Relaxed structures from a DFT study of C on S's site in free-standing monolayer 1T-SnS2

They can include metastable forms and reference structures, such as a clean host or a free molecule. Learned potentials proposed many of the starting structures, and made any amorphous part.

A slab (CS127Sn64, charge +1, net moment 1 μB), relaxed in r2SCAN+rVV10:
192
Lattice="29.2413 0 0 -14.6207 25.3237 0 0 0 19" pbc="T T F"
S 0.001 4.73 7.701
S 14.621 22.945 7.971
S 1.864 0.947 8.068
S 27.378 0.947 8.068
S 3.667 4.248 8.127
S 25.574 4.248 8.127
S 5.485 1.052 8.2
S 23.757 1.052 8.199
S 7.322 4.232 8.229
S 21.919 4.232 8.228
S 5.496 7.426 8.248
S 23.746 7.426 8.247
S -1.88 7.562 8.201
S 1.881 7.562 8.202
S 12.771 19.938 8.215
S 16.471 19.938 8.215
S -10.933 23.119 8.166
S 10.933 23.119 8.166
S 9.138 1.053 8.275
S 12.793 1.055 8.312
S 16.448 1.055 8.312
S 20.103 1.053 8.274
S 10.969 4.221 8.289
S 14.621 4.219 8.308
S 18.272 4.221 8.289
S 9.144 7.396 8.288
S 12.795 7.382 8.311
S 16.447 7.382 8.311
S 20.097 7.396 8.288
S 10.966 10.545 8.325
S 14.621 10.537 8.326
S 18.275 10.545 8.324
S -3.677 10.635 8.31
S 0 10.644 8.308
S 3.677 10.635 8.311
S 7.316 10.571 8.319
S 21.925 10.571 8.318
S -5.491 13.747 8.35
S 9.136 13.706 8.339
S 12.79 13.685 8.327
S 16.451 13.685 8.327
S 20.106 13.706 8.339
S 10.954 16.833 8.31
S 14.621 16.815 8.287
S 18.288 16.833 8.309
S -7.306 16.873 8.341
S 7.307 16.873 8.341
S -9.121 20 8.284
S -5.478 20.044 8.33
S 5.478 20.044 8.33
S 9.122 20 8.284
S -7.302 23.198 8.267
S -3.652 23.214 8.319
S 0 23.218 8.335
S 3.652 23.214 8.319
S 7.302 23.198 8.267
S 5.491 13.748 8.35
S -1.834 13.766 8.355
S 1.834 13.766 8.356
S -3.657 16.901 8.361
S 0 16.91 8.367
S 3.657 16.901 8.361
S -1.827 20.059 8.353
S 1.827 20.059 8.353
C 0 3.443 8.792
Sn 14.621 25.04 9.197
Sn 1.981 3.179 9.561
Sn 5.496 3.174 9.645
Sn 23.745 3.173 9.644
Sn 27.26 3.178 9.561
Sn 0 6.503 9.601
Sn 12.769 22.056 9.608
Sn 16.473 22.056 9.608
Sn -10.972 25.248 9.583
Sn 10.972 25.248 9.583
Sn 9.135 3.167 9.73
Sn 20.107 3.166 9.73
Sn 7.305 6.342 9.721
Sn 21.937 6.342 9.72
Sn -3.646 6.408 9.663
Sn 3.646 6.408 9.664
Sn 10.955 18.943 9.747
Sn 14.621 18.927 9.707
Sn 18.287 18.943 9.747
Sn -9.129 22.121 9.709
Sn 9.129 22.121 9.71
Sn -7.318 25.314 9.712
Sn 7.318 25.314 9.712
Sn 10.961 0.003 9.77
Sn 14.621 0.005 9.789
Sn 18.28 0.003 9.77
Sn 12.791 3.165 9.771
Sn 16.45 3.165 9.771
Sn 10.962 6.328 9.763
Sn 14.621 6.324 9.778
Sn 18.28 6.327 9.763
Sn -5.487 9.531 9.766
Sn 5.487 9.532 9.767
Sn 9.137 9.494 9.781
Sn 12.792 9.483 9.79
Sn 16.449 9.483 9.79
Sn 20.104 9.494 9.78
Sn -1.845 9.586 9.753
Sn 1.845 9.586 9.753
Sn 10.964 12.645 9.803
Sn 14.621 12.637 9.798
Sn 18.277 12.645 9.803
Sn -7.313 12.67 9.811
Sn -3.667 12.706 9.815
Sn 0 12.716 9.809
Sn 3.667 12.706 9.816
Sn 7.313 12.67 9.811
Sn -5.486 15.842 9.825
Sn 5.486 15.842 9.825
Sn 9.135 15.81 9.805
Sn 12.79 15.79 9.782
Sn 16.451 15.79 9.782
Sn 20.107 15.81 9.805
Sn -1.83 15.859 9.832
Sn 1.83 15.859 9.833
Sn -7.306 18.982 9.791
Sn -3.656 19.007 9.819
Sn 0 19.013 9.829
Sn 3.656 19.007 9.819
Sn 7.306 18.982 9.791
Sn -5.483 22.159 9.775
Sn -1.828 22.169 9.806
Sn 1.828 22.169 9.806
Sn 5.483 22.159 9.775
S -1.79 5.306 11.018
S 1.79 5.306 11.019
S -12.908 24.279 10.954
S 12.908 24.279 10.954
S 3.56 2.057 11.09
S 25.68 2.057 11.09
S 5.424 5.255 11.126
S 23.817 5.255 11.125
S 14.621 21.099 11.091
S -9.203 24.27 11.136
S 9.202 24.27 11.136
S 7.247 2.11 11.164
S 10.935 2.115 11.225
S 14.621 2.116 11.245
S 18.306 2.115 11.224
S 21.995 2.11 11.163
S 9.102 5.263 11.202
S 12.781 5.267 11.238
S 16.46 5.267 11.237
S 20.139 5.263 11.201
S 7.293 8.422 11.221
S 10.954 8.421 11.245
S 18.287 8.421 11.245
S 21.949 8.422 11.22
S -3.658 8.454 11.201
S 0 8.471 11.18
S 3.658 8.454 11.201
S 12.802 17.93 11.213
S 16.439 17.93 11.213
S -10.997 21.107 11.164
S -7.336 21.118 11.229
S 7.336 21.118 11.229
S 10.997 21.107 11.164
S -5.521 24.284 11.22
S 5.521 24.284 11.22
S 14.621 8.423 11.254
S -5.489 11.613 11.27
S -1.831 11.637 11.269
S 1.831 11.637 11.269
S 5.489 11.613 11.27
S 9.136 11.591 11.267
S 12.792 11.586 11.265
S 16.449 11.586 11.265
S 20.105 11.59 11.266
S -7.318 14.776 11.285
S -3.662 14.796 11.297
S 0 14.801 11.299
S 3.662 14.796 11.298
S 7.319 14.777 11.286
S 10.97 14.76 11.266
S 14.621 14.756 11.255
S 18.271 14.76 11.266
S -9.151 17.941 11.253
S 9.151 17.941 11.254
S -5.495 17.957 11.283
S -1.833 17.965 11.298
S 1.833 17.965 11.298
S 5.495 17.957 11.284
S -3.671 21.127 11.27
S 0 21.129 11.284
S 3.671 21.127 11.27
S -1.84 24.287 11.257
S 1.84 24.287 11.256

A slab (CS71Sn36), relaxed in rev-vdW-DF2:
108
Lattice="22.0974 0 0 -11.0487 19.1369 0 0 0 19" pbc="T T F"
S 11.049 17.075 7.801
S 19.931 1.15 7.859
S 2.167 1.15 7.861
S -7.285 16.991 7.949
S 7.285 16.99 7.947
S 11.048 10.64 8.036
S -5.495 13.794 8.031
S 5.495 13.793 8.031
S 9.2 13.852 7.967
S 12.897 13.852 7.967
S 5.639 1.104 8.105
S 9.234 1.064 8.126
S 12.862 1.064 8.125
S 16.458 1.104 8.102
S 0.001 3.884 8.091
S 7.389 4.261 8.147
S 11.048 4.258 8.13
S 14.707 4.261 8.144
S -1.873 7.342 8.1
S 1.874 7.341 8.101
S 5.538 7.413 8.13
S 9.211 7.444 8.109
S 12.885 7.444 8.108
S 16.559 7.413 8.127
S -3.675 10.582 8.073
S 0 10.573 8.065
S 3.676 10.582 8.075
S 7.367 10.632 8.058
S 14.73 10.632 8.056
S -1.832 13.788 8.067
S 1.832 13.787 8.067
S -3.643 17.008 8.068
S 0 17.001 8.096
S 3.643 17.007 8.067
S 3.686 4.202 8.25
S 18.412 4.203 8.247
Sn 0 0.298 8.965
C -0.001 2.649 9.443
Sn -9.231 16.057 9.373
Sn 9.231 16.057 9.373
Sn -7.315 19.1 9.435
Sn 7.315 19.1 9.432
Sn 0 6.217 9.532
Sn 9.216 9.604 9.549
Sn 12.882 9.604 9.548
Sn -3.675 12.724 9.543
Sn 3.675 12.724 9.544
Sn -7.382 12.8 9.498
Sn 7.382 12.8 9.499
Sn 11.049 12.82 9.453
Sn -5.508 15.925 9.503
Sn 5.508 15.924 9.503
Sn 9.232 3.189 9.623
Sn 12.865 3.189 9.622
Sn 7.389 6.396 9.626
Sn 11.049 6.402 9.604
Sn 14.709 6.396 9.623
Sn 18.385 6.376 9.648
Sn -1.83 9.504 9.554
Sn 1.83 9.504 9.555
Sn 5.538 9.578 9.567
Sn 16.559 9.578 9.565
Sn 0 12.712 9.55
Sn -1.835 15.915 9.561
Sn 1.835 15.915 9.56
Sn -3.649 19.117 9.593
Sn 0 19.121 9.606
Sn 3.649 19.117 9.591
Sn 5.612 3.183 9.664
Sn 16.485 3.183 9.66
Sn 3.713 6.376 9.651
Sn 2.09 3.108 9.897
Sn 20.007 3.108 9.895
S -9.336 18.276 10.754
S 9.335 18.276 10.754
S -7.425 14.961 10.939
S 7.425 14.962 10.939
S 11.049 15.002 10.876
S 0 8.395 11.01
S -1.837 11.646 11.03
S 1.836 11.647 11.031
S -5.551 11.725 11.018
S 5.551 11.725 11.019
S 9.228 11.767 10.983
S 12.87 11.766 10.983
S 0 14.841 11.042
S -3.689 14.855 11.021
S 3.689 14.855 11.021
S -5.537 18.036 10.999
S 5.537 18.036 10.998
S 7.427 2.105 11.124
S 11.049 2.115 11.111
S 14.671 2.105 11.122
S 5.566 5.322 11.136
S 9.227 5.333 11.103
S 12.872 5.332 11.101
S 16.532 5.322 11.133
S -3.699 8.521 11.072
S 3.699 8.521 11.074
S 7.386 8.55 11.066
S 14.712 8.549 11.064
S 11.049 8.557 11.053
S -1.836 18.034 11.077
S 1.836 18.035 11.077
S 3.866 1.976 11.199
S 18.231 1.976 11.196
S -1.861 5.328 11.151
S 1.86 5.328 11.152

A slab (CS127Sn64), relaxed in r2SCAN+rVV10:
192
Lattice="29.2413 0 0 -14.6207 25.3237 0 0 0 19" pbc="T T F"
S 14.621 23.305 7.838
S 2.157 1.147 7.882
S 27.084 1.146 7.881
S 14.621 16.907 8.037
S 12.785 20.097 7.986
S 16.456 20.097 7.986
S -10.882 23.206 7.977
S 10.882 23.206 7.976
S 5.616 1.097 8.131
S 23.626 1.097 8.13
S 0 3.837 8.136
S -1.85 7.276 8.133
S 1.851 7.276 8.133
S -3.656 10.498 8.123
S 0 10.489 8.104
S 3.656 10.498 8.123
S 7.322 10.539 8.137
S 21.92 10.539 8.137
S 10.973 10.555 8.14
S 14.621 10.559 8.139
S 18.269 10.555 8.14
S -5.478 13.691 8.113
S -1.826 13.678 8.11
S 1.825 13.678 8.11
S 5.478 13.691 8.113
S 9.14 13.72 8.107
S 12.794 13.729 8.094
S 16.448 13.729 8.094
S 20.101 13.72 8.107
S -7.297 16.872 8.095
S -3.646 16.859 8.114
S 0 16.856 8.118
S 3.646 16.859 8.113
S 7.297 16.871 8.095
S 10.961 16.904 8.062
S 18.28 16.904 8.062
S -9.104 20.043 8.057
S -5.46 20.037 8.11
S -1.819 20.034 8.134
S 1.819 20.034 8.134
S 5.459 20.037 8.11
S 9.104 20.043 8.056
S -7.255 23.221 8.104
S 7.255 23.22 8.103
S 9.195 1.062 8.172
S 12.811 1.057 8.183
S 16.431 1.057 8.183
S 20.046 1.062 8.171
S 3.699 4.186 8.246
S 7.362 4.23 8.189
S 10.993 4.227 8.187
S 14.621 4.226 8.189
S 18.249 4.227 8.187
S 21.879 4.23 8.189
S 25.542 4.186 8.245
S 5.509 7.356 8.173
S 9.158 7.385 8.176
S 12.8 7.391 8.174
S 16.441 7.391 8.174
S 20.084 7.385 8.176
S 23.732 7.356 8.173
S -3.629 23.212 8.152
S 0 23.209 8.163
S 3.629 23.212 8.151
Sn 0 0.31 9.004
Sn 14.621 19.065 9.448
Sn -12.815 22.28 9.384
Sn 12.815 22.28 9.383
Sn -10.905 25.297 9.443
Sn 10.905 25.296 9.442
C 0 2.585 9.534
Sn 12.798 15.871 9.523
Sn 16.443 15.871 9.523
Sn -10.98 19.046 9.498
Sn 10.98 19.046 9.497
Sn -9.118 22.15 9.515
Sn 9.118 22.15 9.514
Sn 0 6.155 9.551
Sn 14.621 6.345 9.65
Sn -1.815 9.425 9.574
Sn 1.815 9.425 9.574
Sn 5.494 9.487 9.604
Sn 9.151 9.51 9.619
Sn 12.798 9.519 9.619
Sn 16.443 9.519 9.619
Sn 20.09 9.51 9.619
Sn 23.747 9.487 9.604
Sn -3.649 12.625 9.578
Sn 0 12.614 9.572
Sn 3.649 12.625 9.578
Sn 7.316 12.665 9.582
Sn 10.972 12.688 9.578
Sn 14.621 12.695 9.572
Sn 18.269 12.688 9.578
Sn 21.926 12.665 9.582
Sn -9.146 15.849 9.553
Sn -5.479 15.809 9.573
Sn -1.825 15.794 9.58
Sn 1.825 15.794 9.58
Sn 5.479 15.809 9.572
Sn 9.146 15.849 9.552
Sn -7.304 18.984 9.557
Sn -3.649 18.969 9.586
Sn 0 18.965 9.595
Sn 3.649 18.969 9.585
Sn 7.304 18.984 9.556
Sn -5.466 22.141 9.588
Sn -1.821 22.138 9.617
Sn 1.821 22.138 9.617
Sn 5.466 22.141 9.587
Sn -7.261 25.309 9.61
Sn -3.63 25.314 9.64
Sn 0 25.314 9.647
Sn 3.63 25.313 9.639
Sn 7.261 25.309 9.609
Sn 5.585 3.158 9.669
Sn 9.187 3.164 9.656
Sn 12.808 3.167 9.658
Sn 16.433 3.167 9.658
Sn 20.054 3.164 9.655
Sn 23.656 3.157 9.668
Sn 3.687 6.318 9.657
Sn 7.343 6.337 9.658
Sn 10.984 6.344 9.651
Sn 18.258 6.344 9.651
Sn 21.899 6.337 9.658
Sn 25.554 6.318 9.657
Sn 2.079 3.08 9.83
Sn 27.163 3.079 9.829
S -12.906 24.471 10.752
S 12.906 24.471 10.751
S -11.021 21.185 10.926
S 11.021 21.185 10.925
S 14.62 21.226 10.861
S 0 8.325 11.01
S -1.819 11.552 11.034
S 1.819 11.552 11.034
S -3.653 14.741 11.04
S 0 14.73 11.04
S 3.653 14.741 11.04
S -7.322 14.784 11.034
S 7.322 14.784 11.033
S 10.981 14.818 11.016
S 14.621 14.831 11.004
S 18.26 14.818 11.016
S -5.487 17.92 11.037
S 5.487 17.92 11.037
S -9.166 17.974 10.999
S 9.166 17.974 10.998
S 12.814 18.011 10.953
S 16.427 18.011 10.953
S -7.319 21.091 11.021
S 7.318 21.091 11.02
S -9.144 24.241 10.993
S 9.143 24.241 10.992
S 7.381 2.088 11.123
S 10.995 2.101 11.124
S 14.621 2.103 11.126
S 18.246 2.1 11.124
S 21.861 2.088 11.122
S -1.849 5.255 11.12
S 1.85 5.256 11.121
S 5.524 5.27 11.133
S 9.168 5.283 11.123
S 12.803 5.288 11.121
S 16.438 5.289 11.121
S 20.073 5.283 11.122
S 23.717 5.27 11.132
S -3.66 8.435 11.075
S 3.66 8.436 11.075
S 7.323 8.461 11.095
S 10.977 8.47 11.098
S 14.621 8.473 11.097
S 18.265 8.47 11.097
S 21.919 8.461 11.094
S -5.485 11.604 11.052
S 5.485 11.604 11.052
S 9.147 11.636 11.058
S 20.094 11.636 11.059
S 12.798 11.651 11.056
S 16.443 11.651 11.056
S -1.828 17.904 11.052
S 1.828 17.904 11.052
S -3.655 21.074 11.065
S 0 21.07 11.078
S 3.655 21.074 11.064
S -5.467 24.239 11.084
S -1.821 24.243 11.105
S 1.821 24.243 11.105
S 5.467 24.239 11.083
S 3.824 1.982 11.162
S 25.418 1.981 11.161

A slab (CS71Sn36, charge -1, net moment 1 μB), relaxed in rev-vdW-DF2:
108
Lattice="22.0974 0 0 -11.0487 19.1369 0 0 0 19" pbc="T T F"
S 1.938 1.006 7.938
S 20.16 1.006 7.938
S 0 4.363 7.935
S 5.563 1.062 8.061
S 9.216 1.062 8.091
S 12.882 1.062 8.092
S 16.534 1.063 8.062
S 3.665 4.242 8.078
S 18.433 4.241 8.079
S 7.362 4.253 8.092
S 11.049 4.252 8.097
S 14.735 4.253 8.092
S 5.523 7.439 8.091
S 9.207 7.442 8.098
S 12.891 7.442 8.098
S 16.574 7.439 8.092
S -1.861 7.476 8.058
S 1.861 7.477 8.058
S -3.687 10.641 8.091
S 0 10.645 8.082
S 3.687 10.641 8.091
S 7.366 10.632 8.099
S 11.049 10.634 8.101
S 14.731 10.632 8.099
S -5.519 13.814 8.093
S -1.841 13.822 8.093
S 1.842 13.822 8.093
S 5.519 13.814 8.094
S 9.21 13.824 8.096
S 12.888 13.824 8.096
S -7.347 16.976 8.063
S -3.673 17.004 8.084
S 0 17.01 8.093
S 3.672 17.004 8.085
S 7.346 16.976 8.064
S 11.048 17.031 8.084
Sn 3.667 0.01 9.501
Sn 18.432 0.01 9.502
Sn 0.001 0.091 9.509
Sn -1.764 3.145 9.508
Sn 1.762 3.145 9.504
Sn 0 6.36 9.497
Sn 7.36 0.002 9.567
Sn 11.049 0.002 9.578
Sn 14.738 0.002 9.567
Sn 5.493 3.178 9.564
Sn 9.199 3.187 9.576
Sn 12.898 3.187 9.577
Sn 16.603 3.178 9.565
Sn -3.658 6.359 9.563
Sn 3.658 6.359 9.563
Sn 7.354 6.372 9.576
Sn 11.049 6.377 9.58
Sn 14.743 6.372 9.577
Sn -5.518 9.562 9.577
Sn -1.84 9.562 9.564
Sn 1.84 9.562 9.564
Sn 5.519 9.562 9.577
Sn 9.206 9.569 9.581
Sn 12.891 9.57 9.581
Sn -7.368 12.766 9.58
Sn -3.685 12.757 9.579
Sn 0 12.755 9.573
Sn 3.685 12.757 9.579
Sn 7.368 12.766 9.58
Sn 11.049 12.772 9.582
Sn -1.844 15.949 9.573
Sn 1.843 15.949 9.574
Sn -9.213 15.979 9.568
Sn -5.529 15.951 9.568
Sn 5.529 15.951 9.569
Sn 9.212 15.979 9.569
C 0 2.127 10.332
S 3.668 2.106 11.013
S 18.429 2.106 11.014
S -1.816 5.315 11.011
S 1.816 5.314 11.011
S 0 8.491 11.024
S -9.197 18.098 11.015
S -5.536 18.081 11.028
S 5.537 18.081 11.028
S 9.197 18.098 11.016
S 7.361 2.13 11.052
S 11.048 2.13 11.061
S 14.736 2.13 11.053
S 5.515 5.31 11.051
S 9.205 5.316 11.061
S 12.892 5.316 11.061
S 16.583 5.311 11.051
S -3.682 8.5 11.052
S 3.683 8.5 11.051
S 7.365 8.503 11.061
S 11.049 8.504 11.065
S 14.733 8.503 11.062
S -5.526 11.693 11.063
S -1.841 11.692 11.056
S 1.841 11.692 11.056
S 5.526 11.692 11.063
S 9.208 11.695 11.064
S 12.889 11.695 11.064
S -7.371 14.887 11.056
S -3.684 14.885 11.058
S 0 14.884 11.058
S 3.684 14.885 11.058
S 7.37 14.887 11.056
S 11.049 14.895 11.057
S -1.843 18.075 11.057
S 1.843 18.075 11.058

A slab (CS127Sn64, charge -1, net moment 1 μB), relaxed in r2SCAN+rVV10:
192
Lattice="29.2413 0 0 -14.6207 25.3237 0 0 0 19" pbc="T T F"
S 1.917 1.003 7.939
S 27.325 1.003 7.939
S 0 4.324 7.938
S 5.524 1.054 8.062
S 9.156 1.053 8.105
S 12.799 1.054 8.124
S 16.443 1.054 8.124
S 20.086 1.053 8.105
S 23.717 1.054 8.062
S 3.639 4.211 8.079
S 7.311 4.221 8.099
S 10.969 4.22 8.117
S 14.621 4.22 8.125
S 18.273 4.22 8.118
S 21.93 4.221 8.099
S 25.602 4.211 8.079
S -1.847 7.422 8.061
S 1.847 7.422 8.061
S 5.484 7.386 8.099
S 9.14 7.387 8.115
S 12.794 7.386 8.125
S 16.447 7.386 8.125
S 20.101 7.387 8.115
S 23.757 7.386 8.099
S -3.662 10.568 8.105
S 0 10.573 8.094
S 3.662 10.568 8.104
S 7.312 10.554 8.117
S 10.966 10.552 8.124
S 14.621 10.551 8.127
S 18.275 10.552 8.125
S 21.929 10.554 8.118
S -5.484 13.723 8.124
S -1.83 13.727 8.12
S 1.829 13.727 8.12
S 5.484 13.723 8.123
S 9.138 13.717 8.125
S 12.793 13.715 8.124
S 16.449 13.715 8.124
S 20.104 13.717 8.125
S -7.306 16.878 8.124
S -3.654 16.884 8.13
S 0 16.886 8.131
S 3.653 16.884 8.129
S 7.306 16.878 8.124
S 10.964 16.88 8.117
S 14.621 16.88 8.115
S 18.278 16.88 8.118
S -9.127 20.034 8.105
S -5.475 20.041 8.12
S -1.825 20.046 8.131
S 1.825 20.046 8.131
S 5.475 20.041 8.12
S 9.127 20.034 8.105
S 12.794 20.047 8.1
S 16.448 20.047 8.1
S -10.944 23.178 8.062
S -7.292 23.203 8.095
S -3.645 23.21 8.12
S 0 23.211 8.13
S 3.645 23.21 8.12
S 7.292 23.203 8.095
S 10.944 23.178 8.062
S 14.62 23.232 8.08
Sn 3.636 0.012 9.481
Sn 25.606 0.011 9.481
Sn 0 0.094 9.494
Sn -1.747 3.119 9.494
Sn 1.746 3.119 9.493
Sn 5.448 3.154 9.546
Sn 23.792 3.154 9.547
Sn -3.628 6.307 9.546
Sn 0 6.308 9.48
Sn 3.628 6.307 9.546
Sn -12.8 22.194 9.547
Sn 12.8 22.194 9.547
Sn 7.301 0.002 9.555
Sn 10.961 0.002 9.584
Sn 14.621 0.001 9.594
Sn 18.28 0.002 9.584
Sn 21.941 0.002 9.555
Sn 9.123 3.163 9.572
Sn 12.789 3.165 9.589
Sn 16.452 3.165 9.589
Sn 20.118 3.163 9.572
Sn 7.294 6.321 9.568
Sn 10.958 6.328 9.584
Sn 14.621 6.329 9.591
Sn 18.283 6.328 9.584
Sn 21.947 6.321 9.569
Sn -5.473 9.485 9.572
Sn -1.825 9.487 9.554
Sn 1.825 9.487 9.554
Sn 5.473 9.485 9.571
Sn 9.132 9.491 9.584
Sn 12.791 9.495 9.591
Sn 16.45 9.495 9.591
Sn 20.11 9.491 9.584
Sn -7.308 12.659 9.588
Sn -3.655 12.657 9.584
Sn 0 12.656 9.577
Sn 3.655 12.657 9.583
Sn 7.308 12.659 9.588
Sn 10.964 12.663 9.59
Sn 14.621 12.664 9.591
Sn 18.277 12.663 9.591
Sn -9.14 15.831 9.589
Sn -5.484 15.827 9.593
Sn -1.828 15.825 9.594
Sn 1.828 15.825 9.594
Sn 5.484 15.827 9.593
Sn 9.14 15.831 9.588
Sn 12.794 15.835 9.583
Sn 16.447 15.835 9.583
Sn -10.971 19.007 9.572
Sn -7.314 18.996 9.584
Sn -3.657 18.994 9.594
Sn 0 18.993 9.598
Sn 3.657 18.993 9.594
Sn 7.314 18.995 9.583
Sn 10.971 19.007 9.572
Sn 14.621 19.012 9.569
Sn -9.145 22.165 9.555
Sn -5.488 22.161 9.577
Sn -1.829 22.16 9.594
Sn 1.829 22.16 9.594
Sn 5.487 22.161 9.577
Sn 9.144 22.165 9.555
C 0 2.111 10.318
S 3.64 2.091 10.977
S 7.301 2.112 11.023
S 10.96 2.113 11.047
S 18.281 2.113 11.047
S 21.94 2.112 11.023
S 25.601 2.09 10.978
S -1.802 5.273 10.977
S 1.803 5.273 10.976
S 5.47 5.269 11.019
S 9.131 5.275 11.04
S 20.11 5.274 11.04
S 23.771 5.268 11.02
S -3.652 8.433 11.022
S 0 8.425 10.993
S 3.652 8.433 11.022
S 7.306 8.436 11.04
S 21.936 8.436 11.04
S -5.483 11.601 11.047
S -1.827 11.6 11.037
S 1.827 11.6 11.037
S 5.483 11.6 11.047
S -9.143 17.941 11.047
S 9.143 17.941 11.047
S 12.795 17.944 11.04
S 16.446 17.944 11.04
S -10.971 21.11 11.023
S -7.316 21.107 11.038
S 7.316 21.107 11.038
S 10.971 21.11 11.023
S 14.621 21.118 11.02
S -12.783 24.292 10.978
S -9.152 24.277 10.994
S -5.489 24.271 11.038
S 5.489 24.271 11.038
S 9.152 24.277 10.994
S 12.783 24.292 10.978
S 14.621 2.114 11.056
S 12.79 5.277 11.053
S 16.451 5.277 11.053
S 10.963 8.44 11.052
S 14.621 8.441 11.056
S 18.278 8.44 11.052
S 9.138 11.604 11.053
S 12.793 11.607 11.056
S 16.448 11.607 11.056
S 20.104 11.604 11.053
S -7.313 14.77 11.056
S -3.657 14.769 11.057
S 0 14.767 11.054
S 3.657 14.769 11.056
S 7.313 14.77 11.056
S 10.968 14.774 11.053
S 14.621 14.775 11.052
S 18.273 14.774 11.053
S -5.487 17.938 11.057
S -1.829 17.937 11.062
S 1.829 17.937 11.062
S 5.487 17.938 11.056
S -3.66 21.106 11.055
S 0 21.105 11.062
S 3.66 21.106 11.055
S -1.83 24.272 11.057
S 1.83 24.271 11.057

A slab (CS71Sn36, charge -2), relaxed in rev-vdW-DF2:
108
Lattice="22.0974 0 0 -11.0487 19.1369 0 0 0 19" pbc="T T F"
S 1.973 0.987 7.912
S 20.124 0.987 7.913
S 0 4.405 7.913
S 5.571 1.061 8.076
S 9.22 1.064 8.11
S 12.878 1.064 8.111
S 16.526 1.061 8.078
S 3.641 4.229 8.124
S 18.456 4.229 8.126
S 7.357 4.251 8.119
S 11.049 4.252 8.123
S 14.741 4.251 8.121
S 5.519 7.435 8.119
S 9.206 7.441 8.124
S 12.892 7.441 8.125
S 16.579 7.435 8.121
S -1.864 7.484 8.078
S 1.863 7.484 8.077
S -3.69 10.642 8.112
S 0 10.647 8.099
S 3.69 10.642 8.111
S 7.365 10.632 8.122
S 11.049 10.633 8.125
S 14.732 10.632 8.123
S -5.519 13.809 8.111
S -1.842 13.821 8.107
S 1.841 13.821 8.107
S 5.519 13.81 8.111
S 9.211 13.83 8.119
S 12.887 13.829 8.119
S -7.341 16.971 8.076
S -3.669 17.002 8.098
S 0 17.011 8.107
S 3.669 17.003 8.099
S 7.34 16.971 8.077
S 11.049 17.059 8.124
Sn 3.65 0.019 9.507
Sn 18.447 0.019 9.509
Sn 0 6.341 9.508
Sn 7.352 0.005 9.584
Sn 11.049 0.005 9.596
Sn 14.745 0.005 9.585
Sn 0 0.174 9.555
Sn -1.691 3.102 9.555
Sn 1.691 3.102 9.554
Sn 5.469 3.172 9.591
Sn 9.193 3.187 9.599
Sn 12.905 3.187 9.6
Sn 16.628 3.172 9.593
Sn -3.64 6.34 9.594
Sn 3.64 6.34 9.592
Sn 7.346 6.367 9.603
Sn 11.049 6.376 9.604
Sn 14.752 6.367 9.605
Sn -5.515 9.557 9.601
Sn -1.839 9.554 9.586
Sn 1.839 9.554 9.585
Sn 5.515 9.557 9.599
Sn 9.205 9.57 9.603
Sn 12.893 9.57 9.604
Sn -7.371 12.772 9.6
Sn -3.687 12.756 9.596
Sn 0 12.752 9.586
Sn 3.687 12.756 9.596
Sn 7.371 12.772 9.599
Sn 11.049 12.781 9.603
Sn -9.22 16.004 9.592
Sn -5.535 15.957 9.584
Sn -1.847 15.95 9.585
Sn 1.846 15.95 9.586
Sn 5.535 15.957 9.585
Sn 9.22 16.004 9.592
C 0 2.126 10.591
S 3.677 2.092 11.043
S 18.421 2.092 11.045
S -1.809 5.327 11.045
S 1.809 5.327 11.044
S 0 8.493 11.041
S -9.181 18.096 11.043
S -5.535 18.08 11.04
S 5.535 18.08 11.041
S 9.181 18.096 11.044
S 7.364 2.132 11.074
S 11.048 2.13 11.082
S 14.733 2.132 11.075
S 5.515 5.31 11.079
S 9.208 5.316 11.085
S 12.889 5.316 11.086
S 16.583 5.31 11.081
S -3.687 8.501 11.076
S 3.687 8.5 11.074
S 7.367 8.506 11.085
S 11.049 8.505 11.088
S 14.731 8.506 11.087
S -5.528 11.693 11.082
S -1.841 11.694 11.072
S 1.841 11.694 11.072
S 5.528 11.693 11.081
S 9.207 11.694 11.085
S 12.89 11.694 11.086
S -7.372 14.883 11.074
S -3.683 14.885 11.071
S 0 14.884 11.068
S 3.683 14.885 11.071
S 7.372 14.883 11.074
S 11.049 14.896 11.079
S -1.842 18.074 11.071
S 1.842 18.073 11.071
